Relaxed point defects in AlGaCu2O4 (R-3m)

Each is one defect in a periodic cell, named by the atoms that it adds and removes. Nearby atoms may have rearranged, and its site needn't be the most stable one. Unless it was free, the lattice is the bulk crystal's, which may come from another functional.

N in place of one O atom (Al12Cu24Ga12NO47, charge +1), relaxed in r2SCAN:
96
Lattice="-8.7149 5.0315 0 0 10.063 0 -1.4525 -0.8386 -11.375" pbc="T T T"
Al -5.785 6.718 -11.323
Al -2.928 6.722 -11.331
Al -4.354 9.198 -11.325
O -4.357 2.511 -10.442
O -1.452 2.515 -10.445
O -8.713 5.032 -10.439
O -5.821 4.991 -10.436
O -2.892 4.991 -10.438
N -4.354 7.544 -10.359
O -7.301 7.557 -10.433
O -1.412 7.557 -10.437
O -8.719 10.065 -10.44
O -5.836 10.092 -10.434
O -2.879 10.092 -10.436
O -7.263 12.579 -10.445
Cu -4.353 2.513 -8.591
Cu -1.445 2.513 -8.592
Cu -8.711 5.032 -8.589
Cu -5.802 5.021 -8.587
Cu -2.898 5.036 -8.588
Cu -4.348 7.539 -8.566
Cu -7.249 7.564 -8.586
Cu -1.469 7.553 -8.588
Cu -8.716 10.071 -8.59
Cu -5.826 10.067 -8.585
Cu -2.89 10.065 -8.586
Cu -7.261 12.585 -8.592
O -4.357 2.512 -6.738
O -1.453 2.511 -6.737
O -8.713 5.03 -6.737
O -5.805 5.035 -6.733
O -2.906 5.033 -6.733
O -7.254 7.547 -6.733
O -4.353 7.548 -6.7
O -1.457 7.546 -6.733
O -8.715 10.063 -6.739
O -5.809 10.06 -6.731
O -2.907 10.058 -6.731
O -7.266 12.579 -6.736
Ga -1.456 0.836 -5.699
Ga -5.812 3.353 -5.706
Ga -2.907 3.351 -5.703
Ga -7.261 5.871 -5.696
Ga -4.357 5.872 -5.686
Ga -1.456 5.87 -5.697
Ga -8.717 8.384 -5.705
Ga -5.807 8.387 -5.684
Ga -2.905 8.388 -5.681
Ga -7.266 10.902 -5.7
Ga -4.359 10.901 -5.696
Ga -8.719 13.415 -5.699
O -2.908 1.678 -4.659
O -7.266 4.193 -4.671
O -4.36 4.191 -4.669
O -1.456 4.19 -4.673
O -8.718 6.708 -4.671
O -2.902 6.708 -4.65
O -7.27 9.226 -4.668
O -1.451 9.226 -4.659
O -8.719 11.741 -4.661
O -5.815 11.743 -4.671
O -5.816 6.708 -4.648
O -4.36 9.233 -4.647
Cu -2.906 1.663 -2.801
Cu -7.253 4.197 -2.821
Cu -4.357 4.178 -2.82
Cu -1.453 4.182 -2.822
Cu -8.72 6.708 -2.821
Cu -5.8 6.717 -2.794
Cu -2.893 6.683 -2.8
Cu -7.269 9.233 -2.817
Cu -4.383 9.243 -2.794
Cu -1.433 9.236 -2.806
Cu -8.725 11.742 -2.803
Cu -5.82 11.741 -2.82
O -7.252 4.198 -0.97
O -4.354 4.18 -0.97
O -1.452 4.181 -0.972
O -8.703 6.71 -0.97
O -2.904 6.683 -0.962
O -7.267 9.229 -0.967
O -4.372 9.231 -0.955
O -1.429 9.235 -0.964
O -5.817 11.741 -0.969
O -2.903 1.665 -0.949
O -5.8 6.713 -0.944
O -8.72 11.744 -0.95
Al -1.45 2.513 -0.016
Al -8.711 5.033 -0.016
Al -5.805 5.029 -0.015
Al -2.903 5.024 -0.013
Al -0.004 5.03 -0.016
Al -7.261 7.549 -0.014
Al -5.811 10.065 -0.012
Al -7.263 12.581 -0.017
Al -4.359 12.575 -0.016

N in place of one O atom (Al25Cu50Ga25NO99, charge -1), relaxed in r2SCAN:
200
Lattice="-7.2624 -4.1929 11.375 0 8.3859 11.375 -7.2624 4.1929 -11.375" pbc="T T T"
O -10.16 2.519 -6.72
O -7.263 2.518 -6.718
O -4.365 2.519 -6.72
O -8.713 5.029 -6.718
O -5.813 5.029 -6.718
O -7.263 7.538 -6.72
Ga -8.718 3.352 -5.689
Ga -5.808 3.352 -5.689
Ga -7.263 5.872 -5.689
O -7.263 4.193 -4.657
Cu -11.638 1.666 -2.819
Cu -8.72 1.675 -2.804
Cu -5.806 1.676 -2.804
Cu -2.887 1.667 -2.819
Cu -10.172 4.189 -2.804
Cu -7.263 4.193 -2.805
Cu -4.355 4.19 -2.804
Cu -8.714 6.713 -2.804
Cu -5.811 6.713 -2.804
Cu -7.263 9.245 -2.819
O -11.621 1.676 -0.951
O -2.904 1.676 -0.95
O -7.263 9.225 -0.951
O -8.716 1.676 -0.944
O -5.81 1.676 -0.944
O -10.169 4.192 -0.944
O -7.263 4.193 -0.945
O -4.357 4.193 -0.944
O -8.716 6.709 -0.944
O -5.81 6.709 -0.944
Al -11.621 0 -0.003
Al -2.905 0 -0.002
Al 0 0 -0.001
Al -10.171 2.514 -0.003
Al -7.263 2.514 -0.001
Al -4.355 2.514 -0.003
Al -1.453 2.515 -0.003
Al -8.717 5.032 -0.001
Al -5.809 5.032 -0.001
Al -7.263 7.55 -0.003
Al -5.811 10.063 -0.003
O -13.072 0.839 0.944
O -10.169 0.839 0.942
O -7.263 0.839 0.943
O -4.357 0.839 0.942
O -1.454 0.839 0.944
O -11.62 3.353 0.942
O -8.716 3.354 0.941
O -5.81 3.354 0.941
O -2.906 3.353 0.942
O -10.167 5.869 0.942
O -7.263 5.87 0.941
O -4.359 5.869 0.943
O -8.714 8.386 0.942
O -5.812 8.386 0.942
O -7.263 10.9 0.944
Cu -13.072 0.839 2.804
Cu -10.169 0.836 2.805
Cu -7.263 0.835 2.806
Cu -4.357 0.836 2.805
Cu -1.454 0.839 2.804
Cu -11.623 3.354 2.805
Cu -8.717 3.353 2.802
Cu -5.809 3.353 2.802
Cu -2.904 3.354 2.805
Cu -10.17 5.871 2.806
Cu -7.263 5.871 2.802
Cu -4.356 5.871 2.806
Cu -8.717 8.387 2.805
Cu -5.809 8.387 2.805
Cu -7.263 10.9 2.804
O -5.796 -1.629 4.65
O -11.571 8.374 4.65
O -8.73 -1.63 4.65
O -10.174 0.844 4.657
O -7.263 0.847 4.659
O -4.352 0.844 4.657
O -11.617 3.345 4.657
O -2.908 3.345 4.657
O -8.715 3.354 4.653
O -5.811 3.354 4.653
O -13.038 5.832 4.65
O -1.488 5.832 4.65
O -10.16 5.865 4.658
O -7.263 5.869 4.653
O -4.366 5.865 4.658
O -8.707 8.387 4.656
O -5.819 8.387 4.657
O -2.955 8.373 4.65
Ga -10.165 -0.845 5.691
Ga -7.263 -0.845 5.696
Ga -4.362 -0.844 5.691
Ga -11.62 1.677 5.688
Ga -8.716 1.676 5.686
Ga -5.81 1.676 5.686
Ga -2.906 1.677 5.688
Ga -13.076 4.198 5.691
Ga -10.169 4.192 5.686
Ga -7.263 4.192 5.685
Ga -4.357 4.192 5.686
Ga -1.451 4.198 5.691
Ga -11.625 6.711 5.696
Ga -8.716 6.709 5.686
Ga -5.81 6.709 5.686
Ga -2.902 6.71 5.697
Ga -10.174 9.223 5.691
Ga -7.263 9.223 5.688
Ga -4.352 9.223 5.691
O -7.264 -2.481 6.739
O -11.623 0 6.721
O -8.721 0.015 6.724
O -5.806 0.015 6.724
O -2.904 0 6.721
O -13.074 2.514 6.721
O -10.168 2.516 6.72
O -7.263 2.52 6.717
O -4.359 2.516 6.72
O -1.453 2.514 6.721
O -11.61 5.019 6.724
O -8.712 5.029 6.717
O -5.815 5.029 6.717
O -2.917 5.019 6.724
O -13.042 7.529 6.739
O -10.152 7.544 6.724
O -7.264 7.546 6.719
O -4.375 7.543 6.724
O -1.485 7.529 6.739
O -8.715 10.064 6.721
O -5.812 10.064 6.721
Cu -7.263 -2.503 8.572
Cu -8.715 0.002 8.571
Cu -5.811 0.002 8.571
Cu -10.168 2.516 8.57
Cu -7.263 2.514 8.567
Cu -4.359 2.516 8.569
Cu -11.618 5.03 8.571
Cu -8.717 5.031 8.567
Cu -5.809 5.031 8.567
Cu -2.908 5.03 8.571
Cu -13.061 7.54 8.572
Cu -10.167 7.546 8.571
Cu -7.264 7.547 8.569
Cu -4.36 7.546 8.571
Cu -1.464 7.541 8.573
O -7.263 -2.517 10.434
O -8.715 -0.002 10.431
O -5.81 -0.003 10.431
O -10.17 2.515 10.429
O -7.263 2.511 10.425
O -4.356 2.514 10.428
O -11.622 5.032 10.431
O -8.719 5.033 10.425
O -5.807 5.033 10.425
O -2.903 5.032 10.431
O -13.074 7.548 10.434
O -10.17 7.548 10.431
O -7.263 7.549 10.428
O -4.356 7.548 10.431
O -1.452 7.548 10.435
Al -5.81 -1.678 11.372
Al -10.165 0.839 11.375
Al -7.263 0.839 11.374
Al -4.361 0.839 11.375
Al -11.618 3.356 11.375
Al -8.714 3.355 11.372
Al -5.812 3.355 11.372
Al -2.908 3.356 11.375
Al -10.168 5.87 11.374
Al -7.263 5.869 11.372
Al -4.358 5.87 11.373
Al -1.452 5.871 11.372
Al -8.716 8.383 11.375
Al -5.81 8.383 11.375
O -7.263 -0.839 12.317
O -8.715 1.676 12.314
O -5.811 1.676 12.314
O -10.168 4.193 12.314
O -7.263 4.193 12.294
O -4.358 4.193 12.314
O -11.621 6.709 12.317
O -8.716 6.708 12.314
O -5.81 6.708 12.314
O -2.905 6.708 12.317
Cu -7.263 -0.835 14.179
Cu -8.728 1.675 14.177
Cu -5.798 1.675 14.177
Cu -10.176 4.182 14.177
Cu -7.264 4.193 14.168
Cu -4.35 4.182 14.177
Cu -11.617 6.706 14.179
Cu -8.71 6.719 14.177
Cu -5.817 6.72 14.177
Cu -2.909 6.706 14.179
N -7.263 4.192 15.983
Ga -7.264 2.561 16.991
Ga -8.676 5.007 16.991
Ga -5.851 5.007 16.99
O -7.264 0.857 18.076
O -10.153 5.86 18.076
O -4.375 5.86 18.075
